Relaxed point defects in Al2SSe (R3m)

Each is one defect in a periodic cell, named by the atoms that it adds and removes. Nearby atoms may have rearranged, and its site needn't be the most stable one. Unless it was free, the lattice is the bulk crystal's, which may come from another functional.

One Al vacancy (Al23S12Se12, charge +1, atomic moments summing to 1 μB), relaxed in r2SCAN+rVV10:
47
Lattice="10.9995 0 0 1.8332 7.409 8.0589 5.4997 -5.2921 8.0589" pbc="T T T"
Al 10.996 -0.009 0.976
Al 3.818 -0.005 2.52
Al 7.161 -0.015 2.547
Se 1.65 0.947 2.831
Se 9.338 0.939 2.845
Se 10.99 -1.866 2.854
Se 3.665 -2.119 3.671
Se 7.333 -2.109 3.733
Se 5.476 1.085 3.891
S 9.168 3.136 6.93
S 7.354 6.307 6.89
S 3.664 0.023 6.991
S 7.338 0.023 6.974
S 5.526 3.177 6.971
S 9.183 -3.171 7.084
S 12.82 -3.173 7.104
S 11.012 -0.021 7.067
S 12.826 3.155 7.078
S 5.498 -3.331 7.518
S 3.568 6.418 7.532
S 11.116 6.419 7.528
Al 7.358 -2.052 8.013
Al 14.645 -2.057 8.017
Al 5.506 1.067 8
Al 9.172 1.055 8.026
Al 3.704 4.167 7.994
Al 7.372 4.218 7.962
Al 10.939 4.16 8.02
Al 10.995 -2.11 8.104
Al 12.838 1.034 8.071
Al 7.372 -1.984 10.566
Al 14.622 -1.997 10.583
Al 5.49 1.083 10.597
Al 9.162 1.073 10.628
Al 10.906 4.143 10.558
Al 14.724 4.146 10.562
Al 7.359 4.23 10.562
Al 10.974 -2.119 10.69
Al 12.83 1.044 10.665
Se 16.496 -1.059 11.771
Se 7.319 2.137 11.788
Se 14.66 2.124 11.849
Se 12.823 -1.085 11.872
Se 9.147 -1.043 11.874
Se 11.002 2.119 11.859
Al 11.109 2.096 16.041
Al 14.581 2.092 16.074

One S vacancy (Al24S11Se12, charge -4), loosely relaxed in r2SCAN+rVV10:
47
Lattice="10.9995 0 0 1.8332 7.409 8.0589 5.4997 -5.2921 8.0589" pbc="T T T"
Al 10.955 0.038 0.077
Al 7.262 0.05 2.615
Al 10.989 0.009 2.625
Al 3.729 0.029 2.653
Se 3.696 -2.168 3.73
Se 7.36 -2.151 3.659
Se 11.003 -2.142 3.751
Se 1.831 1.045 3.807
Se 9.144 1.082 3.781
Se 5.507 0.999 3.982
S 9.11 3.376 6.936
S 3.479 0.055 6.989
S 12.831 3.341 6.973
S 5.39 -3.178 7.123
S 9.035 -3.186 7.059
S 12.737 -3.12 7.051
S 7.132 -0.036 7.068
S 5.452 3.206 7.085
S 7.239 6.487 7.063
S 3.642 6.38 7.218
S 10.947 6.424 7.211
Al 10.219 0.495 7.767
Al 7.353 4.309 7.949
Al 7.253 -2.052 8.022
Al 14.52 -2.022 8.02
Al 5.359 1.005 7.967
Al 10.92 4.175 7.996
Al 9.134 -5.175 8.145
Al 12.722 -5.169 8.106
Al 10.867 -1.941 8.077
Al 12.632 1.173 8.056
Al 3.611 4.192 8.111
Al 9.532 0.841 10.207
Al 5.454 1.065 10.521
Al 7.349 4.249 10.494
Al 11.016 -2.257 10.583
Al 7.355 -2.142 10.59
Al 14.626 -2.095 10.594
Al 12.947 1.157 10.57
Al 11.047 4.129 10.567
Al 14.659 4.112 10.66
Se 7.53 2.003 11.353
Se 9.197 -1.088 11.745
Se 16.504 -1.053 11.737
Se 12.824 -1.04 11.763
Se 11.037 2.064 11.808
Se 14.807 2.094 11.992

One S vacancy (Al24S11Se12, charge -3, atomic moments summing to 0.2 μB), loosely relaxed in r2SCAN+rVV10:
47
Lattice="10.9995 0 0 1.8332 7.409 8.0589 5.4997 -5.2921 8.0589" pbc="T T T"
Al 3.71 0.024 2.623
Al 7.274 0.028 2.59
Al 10.989 0.004 2.585
Se 3.689 -2.157 3.718
Se 7.345 -2.147 3.672
Se 10.996 -2.131 3.735
Se 9.145 1.078 3.736
Se 1.821 1.051 3.768
Se 5.504 1.003 3.917
S 9.027 -3.209 7.038
S 3.499 0.049 7.026
S 9.143 3.317 6.969
S 12.852 3.334 6.989
S 5.406 -3.176 7.082
S 12.729 -3.112 7.062
S 7.178 -0.019 7.06
S 5.471 3.208 7.076
S 10.959 6.418 7.149
S 7.268 6.452 7.063
S 3.646 6.383 7.161
Al 10.245 0.475 7.933
Al 7.258 -2.042 8.009
Al 14.548 -2.046 8.014
Al 5.403 1.015 7.974
Al 10.931 4.194 7.993
Al 7.379 4.272 7.955
Al 16.458 -5.257 8.089
Al 9.139 -5.213 8.108
Al 12.752 -5.192 8.069
Al 10.811 -2.007 8.072
Al 12.663 1.212 8.065
Al 3.64 4.223 8.084
Al 9.452 0.892 10.336
Al 5.453 1.067 10.535
Al 7.347 4.238 10.505
Al 10.974 -2.228 10.598
Al 7.355 -2.121 10.587
Al 14.615 -2.082 10.59
Al 12.92 1.144 10.6
Al 11.027 4.153 10.573
Al 14.663 4.146 10.653
Se 7.489 2.021 11.454
Se 16.491 -1.055 11.739
Se 9.177 -1.086 11.801
Se 12.798 -1.044 11.765
Se 11.033 2.093 11.833
Se 14.773 2.11 11.958

One interstitial Al atom (Al25S12Se12, charge -2, atomic moments summing to 0.3 μB), relaxed in r2SCAN+rVV10:
49
Lattice="10.9995 0 0 1.8332 7.409 8.0589 5.4997 -5.2921 8.0589" pbc="T T T"
Al 3.647 -0.025 2.516
Al 7.309 0.019 2.489
Al 10.966 -0.002 2.511
Se 9.134 1.099 3.65
Se 3.648 -2.115 3.744
Se 7.286 -2.098 3.678
Se 10.97 -2.117 3.725
Se 1.81 1.058 3.682
Se 5.482 1.071 3.682
S 4.057 -0.215 6.838
S 5.691 -3.351 6.899
S 12.97 -3.216 6.931
S 10.992 0.117 6.928
S 7.503 -0.048 7.006
S 5.512 3.127 7.031
S 9.132 3.199 7.041
S 12.839 3.22 7.043
S 7.333 6.345 7.027
S 3.705 6.228 7.09
S 10.99 6.323 7.057
S 9.278 -3.201 7.177
Al 14.877 -2.326 7.89
Al 7.439 -2.2 7.97
Al 5.669 0.963 7.965
Al 9.238 1.069 8.045
Al 7.309 4.241 8.027
Al 1.88 7.33 8.004
Al 3.688 4.13 8.087
Al 10.979 4.205 8.069
Al 11.899 -1.588 8.257
Al 12.027 1.548 8.439
Al 14.046 -0.091 8.919
Al 7.268 -2.105 10.536
Al 5.212 0.904 10.492
Al 11.057 -2.076 10.594
Al 14.706 -1.982 10.572
Al 9.166 1.102 10.624
Al 7.28 4.202 10.595
Al 10.97 4.158 10.637
Al 14.653 4.191 10.663
Al 12.766 1.142 10.913
Se 9.149 -1.078 11.702
Se 7.214 2.064 11.684
Se 16.539 -1.083 11.874
Se 12.822 -1.063 11.952
Se 10.845 2.169 12.042
Se 14.671 2.164 11.965
Al 14.66 2.147 16.044
Al 11.008 2.135 16.079

One interstitial Al atom (Al25S12Se12, charge -4, atomic moments summing to 0.3 μB), relaxed in r2SCAN+rVV10:
49
Lattice="10.9995 0 0 1.8332 7.409 8.0589 5.4997 -5.2921 8.0589" pbc="T T T"
Al 7.366 -0.082 2.439
Al 10.855 -0.095 2.441
Al 3.624 -0.118 2.481
Se 7.341 -2.247 3.537
Se 1.761 0.958 3.592
Se 5.485 0.967 3.597
Se 3.611 -2.214 3.69
Se 10.929 -2.204 3.677
Se 9.11 1.023 3.663
S 5.717 -3.297 6.831
S 12.912 -3.103 6.93
S 4.128 -0.252 6.855
S 12.766 3.441 6.908
S 5.483 3.145 7.025
S 7.575 0.014 7.096
S 11.139 0.321 7.123
S 9.175 3.28 7.131
S 3.685 6.27 7.082
S 7.331 6.374 7.072
S 9.287 -3.172 7.242
Al 12.854 -5.159 7.944
Al 14.88 -2.336 7.945
Al 7.422 -2.178 7.967
Al 5.672 0.993 8.002
Al 3.618 4.14 8.047
Al 7.289 4.249 8.033
Al 11.019 4.535 7.999
Al 9.323 1.159 8.16
Al 12.029 -1.439 8.406
Al 12.259 1.872 8.579
Al 14.09 0.063 8.926
Al 11.105 3.914 10.441
Al 7.221 -2.164 10.523
Al 14.658 -1.948 10.509
Al 5.129 0.795 10.507
Al 7.265 4.106 10.582
Al 14.573 4.071 10.616
Al 11.099 -2.086 10.655
Al 9.184 1.054 10.722
Al 12.655 0.958 10.989
Se 9.113 -1.174 11.715
Se 7.18 1.985 11.693
Se 16.525 -1.178 11.897
Se 14.597 2.077 11.958
Se 12.846 -1.217 12.111
Se 10.822 2.095 12.161
S 16.452 1.261 14.875
Al 7.318 2.097 16.001
Al 10.976 2.142 16.069

One interstitial S atom (Al24S13Se12, charge -4), loosely relaxed in r2SCAN+rVV10:
49
Lattice="10.9995 0 0 1.8332 7.409 8.0589 5.4997 -5.2921 8.0589" pbc="T T T"
S 4.905 -0.528 0.891
Al 7.378 0.029 2.516
Al 11.087 0.115 2.566
Al 3.813 0.262 2.772
Se 10.903 -2.155 3.479
Se 3.643 -2.11 3.705
Se 7.304 -2.134 3.654
Se 9.204 1.077 3.765
Se 1.782 0.992 4.047
Se 5.733 1.04 4.009
S 9.222 -3.084 6.794
S 8.616 5.598 6.794
S 12.837 -3.291 6.963
S 5.471 -3.067 6.968
S 3.673 0.008 7.046
S 5.54 3.193 6.977
S 11.073 -0.178 7.111
S 7.284 -0.071 7.081
S 9.215 2.691 7.073
S 12.78 3.24 7.099
Al 10.67 4.464 7.709
Al 3.705 4.324 7.921
Al 7.369 -2.222 7.991
Al 14.614 -2.174 7.993
Al 5.51 1.104 8.01
Al 12.83 1.095 7.983
Al 7.502 4.036 7.99
Al 9.445 7.327 8.022
Al 5.855 -5.095 8.102
Al 11.008 -2.338 8.064
Al 9.188 0.712 8.138
Al 8.56 -4.703 8.302
Al 8 -2.727 10.347
Al 10.847 4.302 10.292
Al 12.846 1.035 10.518
Al 7.289 4.236 10.526
Al 14.696 4.282 10.491
Al 10.762 -2.365 10.611
Al 14.64 -2.133 10.561
Al 5.498 1.041 10.558
Al 9.123 0.841 10.678
Se 16.587 -1.133 11.476
Se 10.973 2.171 11.542
Se 12.77 -1.069 11.657
Se 7.331 2.089 11.748
Se 14.655 2.153 11.694
Se 9.159 -1.13 12.001
S 9.31 1.074 14.964
S 16.938 1.275 15.078

One interstitial S atom (Al24S13Se12, charge -1, atomic moments summing to 0.3 μB), relaxed in r2SCAN+rVV10:
49
Lattice="10.9995 0 0 1.8332 7.409 8.0589 5.4997 -5.2921 8.0589" pbc="T T T"
S 10.242 -0.306 1.145
Al 3.565 -0.028 2.4
Al 7.348 0 2.384
Al 10.86 -0.046 3.229
Se 5.434 1.023 3.541
Se 3.623 -2.133 3.606
Se 7.316 -2.123 3.579
Se 1.87 1.069 3.789
Se 10.961 -2.329 3.901
Se 8.916 1.123 3.961
S 5.511 -3.028 6.727
S 9.209 -3.164 6.905
S 12.859 -3.219 6.944
S 10.973 -0.008 6.933
S 12.788 3.174 6.921
S 3.634 -0.059 7.026
S 7.303 -0.036 6.98
S 5.428 3.136 6.989
S 9.09 3.101 6.989
S 7.244 6.338 6.979
Al 10.926 4.319 7.846
Al 6.249 -4.868 7.854
Al 7.343 -2.194 7.918
Al 11.033 -2.141 7.91
Al 12.795 1.071 7.923
Al 7.278 4.218 7.925
Al 3.58 4.276 7.907
Al 14.689 -2.236 7.961
Al 5.475 1.017 7.964
Al 9.118 1.018 7.957
Al 11.01 4.259 10.446
Al 7.287 -2.181 10.492
Al 10.969 -2.13 10.474
Al 5.477 1.02 10.517
Al 9.127 1.021 10.515
Al 12.775 1.055 10.474
Al 7.302 4.21 10.485
Al 14.581 4.276 10.502
Al 14.644 -2.227 10.553
Se 14.624 2.111 11.619
Se 9.131 -1.106 11.677
Se 12.801 -1.062 11.65
Se 16.472 -1.114 11.686
Se 7.297 2.098 11.697
Se 10.955 2.108 11.655
S 16.16 0.851 14.646
S 9.256 0.972 14.756
Al 14.716 1.997 15.913
Al 10.912 2.125 15.951

One interstitial S atom (Al24S13Se12, charge -3, atomic moments summing to 0.3 μB), loosely relaxed in r2SCAN+rVV10:
49
Lattice="10.9995 0 0 1.8332 7.409 8.0589 5.4997 -5.2921 8.0589" pbc="T T T"
Al 7.378 -0.001 2.529
Al 11.111 0.084 2.596
Al 3.776 0.133 2.792
Se 10.913 -2.183 3.479
Se 7.299 -2.149 3.675
Se 3.652 -2.174 3.761
Se 9.217 1.05 3.762
Se 5.68 1.055 3.944
Se 1.813 0.971 4.064
S 9.198 -3.068 6.805
S 8.596 5.626 6.788
S 12.818 -3.271 6.991
S 5.491 -3.07 6.976
S 3.676 0.014 7.047
S 7.286 -0.021 7.013
S 9.213 2.731 6.994
S 5.533 3.217 6.983
S 11.066 -0.15 7.082
S 12.788 3.271 7.096
Al 10.65 4.467 7.71
Al 10.988 -2.284 8.041
Al 14.624 -2.157 7.993
Al 7.363 -2.125 7.956
Al 5.516 1.119 8.002
Al 12.829 1.116 7.966
Al 7.503 4.056 7.992
Al 3.71 4.334 7.954
Al 9.398 7.338 8.038
Al 5.802 -5.101 8.107
Al 9.185 0.779 8.081
Al 8.62 -4.682 8.341
S 6.706 6.776 8.967
Al 10.836 4.284 10.3
Al 7.842 -2.69 10.357
Al 12.85 1.039 10.502
Al 7.304 4.185 10.546
Al 14.712 4.242 10.514
Al 10.905 -2.278 10.611
Al 14.683 -2.164 10.559
Al 9.118 0.867 10.627
Al 5.527 1.008 10.56
Se 16.618 -1.173 11.514
Se 10.975 2.145 11.551
Se 12.816 -1.074 11.664
Se 14.669 2.108 11.697
Se 7.344 2.049 11.78
Se 9.172 -1.178 11.886
S 9.303 1.139 15.04
S 16.905 1.298 15.105
